Relaxed structures from a DFT study of the aqueous cleavage of the Si-N bond of SiH2(NH2)-NHSiH3 (a cluster model of hydrogen-rich nitride or polysilazane) by HF with H3O⁺; 3 further explicit waters, its parts already together

They can include metastable forms and fragments. Learned potentials proposed many of the starting structures.

The reactants' complex (1 F, 18 H, 2 N, 4 O and 2 Si atoms, charge +1, singlet), relaxed in B3LYP-D4 in a continuum of water:
27
pbc="F F F"
N 1.893 -1.173 -0.094
Si 0.356 -2.168 -0.294
N -1.001 -1.18 -0.071
Si -1.931 -0.891 1.368
F 1.992 0.665 -2.164
O 0.181 2.456 0.977
O -2.06 0.53 -2.291
O 1.64 0.448 2.24
O 0.126 2.023 -1.658
H 2.011 -0.486 -0.874
H 1.879 -0.62 0.793
H 0.47 -3.192 0.759
H 0.468 -2.696 -1.664
H -1.331 -0.668 -0.903
H -1.204 -1.515 2.499
H -3.29 -1.484 1.271
H -2.086 0.564 1.609
H 1.137 1.292 -1.941
H 0.672 1.746 1.452
H 0.111 2.169 -0.668
H -0.71 2.44 1.36
H -2.085 0.24 -3.217
H -2.927 0.935 -2.13
H 2.463 0.789 2.626
H 1.18 0.012 2.977
H -0.696 1.519 -1.885
H 2.742 -1.754 -0.077

The products' complex (1 F, 18 H, 2 N, 4 O and 2 Si atoms, charge +1, singlet), relaxed in B3LYP-D4 in a continuum of water:
27
pbc="F F F"
N 0.469 -2.554 -0.509
Si 2.156 -1.41 -0.43
N -0.972 0.278 1.492
Si -1.195 2.07 1.764
F 3.572 -0.452 -0.359
O -2.889 -0.762 -0.253
O 2.037 2.449 -0.315
O -1.08 0.185 -2.067
O 1.108 -0.093 -0.375
H 0.714 -3.546 -0.585
H -0.12 -2.461 0.325
H 2.501 -1.991 -1.748
H 2.469 -2.128 0.827
H -0.849 -0.254 2.363
H -2.412 2.21 2.584
H -1.344 2.648 0.416
H 0.018 2.538 2.458
H -0.128 -2.334 -1.314
H -3.716 -0.261 -0.31
H -2.339 -0.45 -1.016
H -0.139 0.082 0.883
H 1.345 3.049 -0.635
H -0.907 -0.318 -2.877
H 2.227 2.755 0.586
H -0.264 0.087 -1.523
H 1.527 0.807 -0.356
H -1.787 -0.143 0.972

An intermediate (1 F, 18 H, 2 N, 4 O and 2 Si atoms, charge +1, singlet), relaxed in B3LYP-D4 in a continuum of water:
27
pbc="F F F"
N 2.234 0.636 -2.304
Si 0.61 -0.141 -1.494
N -1.05 -0.934 -0.651
Si -2.541 0.059 -0.778
F 0.04 -0.58 -3.035
O -0.243 1.893 1.868
O -1.056 -0.729 2.416
O 1.495 -1.606 1.997
O 1.283 0.366 0.255
H 2.862 1.03 -1.596
H 2.013 1.393 -2.96
H -0.043 1.202 -1.506
H 1.322 -1.428 -1.258
H -1.186 -1.85 -1.095
H -3.676 -0.716 -0.228
H -2.76 0.356 -2.207
H -2.328 1.291 0.004
H 2.774 -0.061 -2.826
H -0.904 2.468 1.451
H 0.219 2.453 2.512
H -0.873 -1.139 0.344
H -1.604 -0.874 3.201
H 1.472 -0.403 0.876
H 0.75 1.021 0.781
H 0.558 -1.461 2.273
H 1.508 -2.48 1.576
H -0.875 0.235 2.384

An intermediate (1 F, 18 H, 2 N, 4 O and 2 Si atoms, charge +1, singlet), relaxed in B3LYP-D4 in a continuum of water:
27
pbc="F F F"
N 2.348 0.398 1.529
Si 1.59 0.366 -0.259
N 0.635 0.345 -1.993
Si -0.194 1.851 -2.538
F 0.28 1.158 0.363
O -1.492 -1.756 1.145
O 0.604 -1.418 2.944
O -1.149 -1.854 -1.605
O -2.443 0.798 1.137
H 2.409 1.338 1.938
H 3.299 0.012 1.537
H 2.675 1.195 -0.814
H 1.649 -1.107 -0.273
H 1.323 0.038 -2.693
H -0.345 1.793 -4.008
H -1.507 1.888 -1.868
H 0.657 2.992 -2.142
H -1.603 1.155 0.801
H -2.134 -2.404 1.473
H -1.302 -1.877 -0.63
H -0.157 -1.561 2.332
H 1.775 -0.19 2.17
H 0.205 -1.092 3.765
H -2.028 -1.727 -1.993
H -0.058 -0.439 -1.937
H -1.952 -0.879 1.185
H -3.086 0.978 0.434

An intermediate (1 F, 18 H, 2 N, 4 O and 2 Si atoms, charge +1, singlet), relaxed in B3LYP-D4 in a continuum of water:
27
pbc="F F F"
N -2.422 0.588 -0.516
Si -0.692 1.253 0.094
N 0.171 0.564 -1.254
Si 1.741 1.045 -1.865
F 1.45 -2.145 1.857
O 1.059 1.913 0.755
O 0.404 -2.16 -0.289
O 2.362 0.358 2.342
O -2.307 -2.377 -0.213
H -2.465 -0.448 -0.502
H -3.17 0.915 0.107
H -0.816 0.486 1.347
H -1.139 2.66 0.069
H -0.427 0.202 -2
H 2.84 0.52 -1.023
H 1.845 0.432 -3.213
H 1.895 2.513 -2.003
H 0.442 -1.239 -0.646
H -2.699 -2.669 0.626
H -2.704 -2.952 -0.887
H 1.102 2.828 1.077
H -0.568 -2.348 -0.225
H -2.682 0.894 -1.461
H 2.036 -0.562 2.213
H 2.194 0.563 3.276
H 1.578 1.323 1.411
H 0.975 -2.157 0.925

An intermediate (1 F, 18 H, 2 N, 4 O and 2 Si atoms, charge +1, singlet), relaxed in B3LYP-D4 in a continuum of water:
27
pbc="F F F"
N 0.931 0.285 -2.107
Si 1.155 -0.677 -0.406
N 1.382 -1.69 1.337
Si 1.989 -0.73 2.739
F -3.316 -0.607 -0.465
O 0.331 0.469 0.474
O -0.771 2.654 -0.578
O -1.97 0.91 -2.328
O -2.042 -0.231 1.553
H 1.348 -0.251 -2.875
H -0.064 0.439 -2.347
H 2.626 -0.601 -0.525
H 0.441 -1.844 -0.963
H 0.481 -2.127 1.573
H 2.683 -1.653 3.665
H 0.822 -0.111 3.393
H 2.933 0.273 2.207
H 2.006 -2.481 1.133
H -1.128 0.014 1.251
H -1.94 -1.039 2.081
H 0.015 1.319 0.056
H -1.274 2.191 -1.29
H 1.384 1.206 -2.118
H -2.519 0.348 -1.741
H -0.183 3.272 -1.038
H -2.535 1.137 -3.082
H -2.786 -0.475 0.4

An intermediate (1 F, 18 H, 2 N, 4 O and 2 Si atoms, charge +1, singlet), relaxed in B3LYP-D4 in a continuum of water:
27
pbc="F F F"
N 1.779 1.791 1.367
Si 1.294 0.23 0.18
N 0.932 -0.837 1.915
Si -0.751 -0.707 2.516
F 1.631 1.243 -1.202
O 0.795 -1.199 -0.784
O -3.287 -0.858 -1.195
O -0.198 1.459 -3.183
O -0.982 -0.921 -2.451
H 0.972 2.24 1.812
H 2.442 1.555 2.113
H 2.715 -0.222 0.285
H -0.129 0.688 0.237
H 1.158 -1.809 1.674
H -1.643 -1.219 1.458
H -1.002 0.717 2.811
H -0.892 -1.521 3.746
H -3.14 -0.929 -0.237
H -0.802 0.011 -2.806
H 1.612 -0.583 2.642
H -0.196 -1.083 -1.702
H -1.872 -0.904 -1.975
H 2.233 2.509 0.794
H -0.818 2.183 -3.002
H 0.484 1.516 -2.475
H 1.527 -1.736 -1.126
H -3.858 -1.612 -1.414

An intermediate (1 F, 18 H, 2 N, 4 O and 2 Si atoms, charge +1, singlet), relaxed in B3LYP-D4 in a continuum of water:
27
pbc="F F F"
N -1.502 -0.17 -2.167
Si -0.795 1.218 -0.886
N -1.358 0.246 0.481
Si -1.586 0.905 2.094
F -0.133 2.416 0.211
O 2.762 -0.598 0.998
O 2.352 2.049 1.266
O 0.529 -1.706 0.64
O 0.269 -2.658 -1.764
H -2.508 -0.35 -2.081
H -1.349 0.145 -3.131
H -1.696 2.204 -1.522
H 0.542 0.948 -1.46
H 1.468 -1.253 0.765
H -2.35 2.177 2.106
H -0.282 1.112 2.763
H -2.356 -0.114 2.85
H -1.018 -1.076 -2.077
H 2.627 0.386 1.094
H 3.348 -0.708 0.233
H -2.096 -0.423 0.248
H 1.452 2.235 0.924
H 0.491 -2.133 -0.28
H -0.172 -0.961 0.628
H 2.323 2.301 2.202
H 1.067 -2.613 -2.316
H -0.029 -3.58 -1.822
